Relaxed structures: Fm-3m RbCl(110) on Im-3 IrP3(110)

3 cells of RbCl(110) on 2 of IrP3(110), with [1-1-2] along [001]; the film is strained by −0.1% and −0.1% in the plane and +0.1% along its normal. The learned potential PET-MAD placed the film on the substrate, for up to three pairs of terminations. DFT then relaxed up to 6 Å on each side of the interface, with the rest of the substrate held and the rest of the film rigid, and the same atoms of each slab alone.

The interface (24 Cl, 32 Ir, 96 P and 24 Rb atoms), relaxed in r2SCAN+rVV10:
176
Lattice="4.63 6.5479 0 -9.2601 6.5479 0 0 0 53.76" pbc="T T F"
Ir -5.734 6.607 6.728
Ir 1.211 6.607 6.728
P -2.92 3.401 7.341
P -6.832 8.446 7.267
P 0.113 8.446 7.267
P -5.235 9.949 7.341
P -6.838 4.897 7.66
P 0.107 4.897 7.66
P -1.164 2.177 8.537
P -4.564 6.794 8.544
P 2.382 6.794 8.544
P -3.479 8.725 8.537
P -8.208 5.834 9.197
P -1.263 5.834 9.197
Ir 1.155 1.664 9.254
P -5.569 3.976 9.333
P 1.376 3.976 9.333
Ir -3.417 4.891 9.295
Ir -1.16 8.212 9.254
Ir -5.732 11.438 9.295
P -2.391 3.036 10.203
P -6.005 7.76 10.151
P 0.941 7.76 10.151
P -4.706 9.584 10.203
P -6.896 4.879 10.891
P 0.049 4.879 10.891
P 0.033 1.418 11.32
P -3.629 6.042 11.322
P 3.316 6.042 11.322
P -2.282 7.966 11.32
Ir -1.157 3.274 12.132
Ir -5.788 6.548 12.132
Ir 1.157 6.548 12.132
Ir -3.473 9.822 12.132
P -2.346 5.139 12.92
P -7.942 7.047 12.92
P -0.997 7.047 12.92
P -4.661 11.686 12.92
P -2.346 1.659 13.352
P -4.661 8.207 13.352
P 0.031 3.523 14.141
P -5.627 5.344 14.141
P 1.318 5.344 14.141
P -2.284 10.071 14.141
P -3.633 2.569 14.929
P -5.948 9.117 14.929
P -0.997 0.705 15.005
Ir 1.157 1.637 14.967
Ir -3.473 4.911 14.967
Ir 3.473 4.911 14.967
P -3.312 7.253 15.005
Ir -1.157 8.185 14.967
P -1.318 4.478 15.793
P -6.976 6.298 15.793
P -0.031 6.298 15.793
P -3.633 11.025 15.793
P -2.284 1.615 16.582
P -4.599 8.163 16.582
P 0.997 2.775 17.014
P -4.599 4.683 17.014
P 2.346 4.683 17.014
P -1.318 9.323 17.014
Ir -1.157 3.274 17.802
Ir -5.788 6.548 17.802
Ir 1.157 6.548 17.802
Ir -3.473 9.822 17.802
P -3.312 3.773 18.591
P -6.976 8.412 18.591
P -0.031 8.412 18.591
P -5.627 10.321 18.591
P -6.976 4.933 19.023
P -0.031 4.933 19.023
P -0.997 2.07 19.811
P -4.599 6.797 19.811
P 2.346 6.797 19.811
P -3.312 8.618 19.811
Ir 1.157 1.637 20.637
Ir -3.473 4.911 20.637
Ir 3.473 4.911 20.637
P -8.264 5.843 20.6
P -1.318 5.843 20.6
Ir -1.157 8.185 20.637
P -5.627 3.979 20.675
P 1.318 3.979 20.675
P -2.346 3.025 21.464
P -5.949 7.751 21.464
P 0.997 7.751 21.464
P -4.661 9.572 21.464
P -6.914 4.889 22.252
P 0.031 4.889 22.252
P 0.031 1.409 22.684
P -3.633 6.049 22.684
P 3.312 6.049 22.684
P -2.284 7.957 22.684
Ir 1.159 6.542 23.447
Ir -1.155 3.265 23.466
Ir -5.792 6.548 23.47
Ir -3.478 9.815 23.488
P -2.342 5.144 24.269
P -7.946 7.042 24.303
P -0.993 7.037 24.279
P -4.66 11.69 24.302
P -4.689 8.223 24.722
P 2.272 8.213 24.679
P -5.626 5.309 25.431
P 1.347 5.286 25.377
P 0.056 3.452 25.451
P -2.289 10.013 25.497
P -3.649 2.619 26.239
Ir -3.502 4.951 26.318
Ir -1.136 8.18 26.344
P -5.958 9.164 26.338
P -1.041 0.768 26.383
Ir 3.425 4.959 26.351
P -3.342 7.316 26.404
Ir -8.1 8.185 26.37
P -1.319 4.452 27.044
P 0.123 6.14 27.039
P -6.851 6.182 27.113
P -3.651 11.002 27.159
P -2.365 1.791 27.896
P -4.572 8.336 27.977
P -4.956 4.898 28.29
P 1.802 4.982 28.262
P -1.263 9.475 28.336
P 0.888 2.895 28.433
Ir -1.252 3.41 28.971
Ir -3.383 9.917 29.095
Rb -1.988 6.896 30.528
Rb -6.518 7.091 30.549
Cl -5.472 10.265 30.52
Rb 2.858 6.82 30.879
Cl -2.172 10.451 31.186
Cl -1.899 3.67 31.261
Rb 0.599 3.656 33.115
Cl -4.208 6.937 33.088
Cl 0.4 6.895 33.06
Rb -4.33 3.663 33.198
Cl -8.785 6.982 33.188
Rb -4.244 10.185 33.389
Cl -1.898 3.655 35.498
Rb -6.528 6.929 35.498
Rb -1.898 6.929 35.498
Rb 2.732 6.929 35.498
Cl -6.528 10.203 35.498
Cl -1.898 10.203 35.498
Rb -4.213 3.655 37.818
Rb 0.417 3.655 37.818
Cl -8.843 6.929 37.818
Cl -4.213 6.929 37.818
Cl 0.417 6.929 37.818
Rb -4.213 10.203 37.818
Cl -1.898 3.655 40.138
Rb -6.528 6.929 40.138
Rb -1.898 6.929 40.138
Rb 2.732 6.929 40.138
Cl -6.528 10.203 40.138
Cl -1.898 10.203 40.138
Rb -4.213 3.655 42.458
Rb 0.417 3.655 42.458
Cl -8.843 6.929 42.458
Cl -4.213 6.929 42.458
Cl 0.417 6.929 42.458
Rb -4.213 10.203 42.458
Cl -1.896 3.662 44.835
Rb -6.529 6.939 44.805
Rb -1.899 6.939 44.805
Rb 2.731 6.939 44.805
Cl -6.526 10.21 44.835
Cl -1.896 10.21 44.835
Rb -4.213 3.656 47.024
Rb 0.417 3.656 47.024
Cl -8.845 6.932 47.03
Cl -4.215 6.932 47.03
Cl 0.415 6.932 47.03
Rb -4.213 10.204 47.024

The strained slab of Fm-3m RbCl(110) alone (24 Cl and 24 Rb atoms), relaxed in r2SCAN+rVV10:
48
Lattice="4.63 6.5479 0 -9.2601 6.5479 0 0 0 30.24" pbc="T T F"
Cl -1.87 3.638 7.066
Rb -6.514 6.904 7.101
Rb -1.886 6.913 7.106
Rb 2.748 6.911 7.095
Cl -6.489 10.183 7.06
Cl -1.864 10.185 7.072
Rb -4.185 3.637 9.283
Rb 0.45 3.641 9.275
Cl -8.829 6.913 9.289
Cl -4.197 6.912 9.293
Cl 0.437 6.912 9.29
Rb -4.186 10.187 9.302
Cl -1.876 3.639 11.648
Rb -6.506 6.913 11.648
Rb -1.876 6.913 11.648
Rb 2.754 6.913 11.648
Cl -6.506 10.187 11.648
Cl -1.876 10.187 11.648
Rb -4.191 3.639 13.969
Rb 0.439 3.639 13.969
Cl -8.821 6.913 13.969
Cl -4.191 6.913 13.969
Cl 0.439 6.913 13.969
Rb -4.191 10.187 13.969
Cl -1.876 3.639 16.289
Rb -6.506 6.913 16.289
Rb -1.876 6.913 16.289
Rb 2.754 6.913 16.289
Cl -6.506 10.187 16.289
Cl -1.876 10.187 16.289
Rb -4.191 3.639 18.609
Rb 0.439 3.639 18.609
Cl -8.821 6.913 18.609
Cl -4.191 6.913 18.609
Cl 0.439 6.913 18.609
Rb -4.191 10.187 18.609
Cl -1.874 3.647 20.986
Rb -6.507 6.923 20.956
Rb -1.877 6.923 20.956
Rb 2.754 6.923 20.956
Cl -6.504 10.195 20.986
Cl -1.874 10.195 20.986
Rb -4.191 3.64 23.175
Rb 0.439 3.64 23.175
Cl -8.823 6.916 23.181
Cl -4.193 6.916 23.181
Cl 0.437 6.916 23.181
Rb -4.191 10.188 23.175
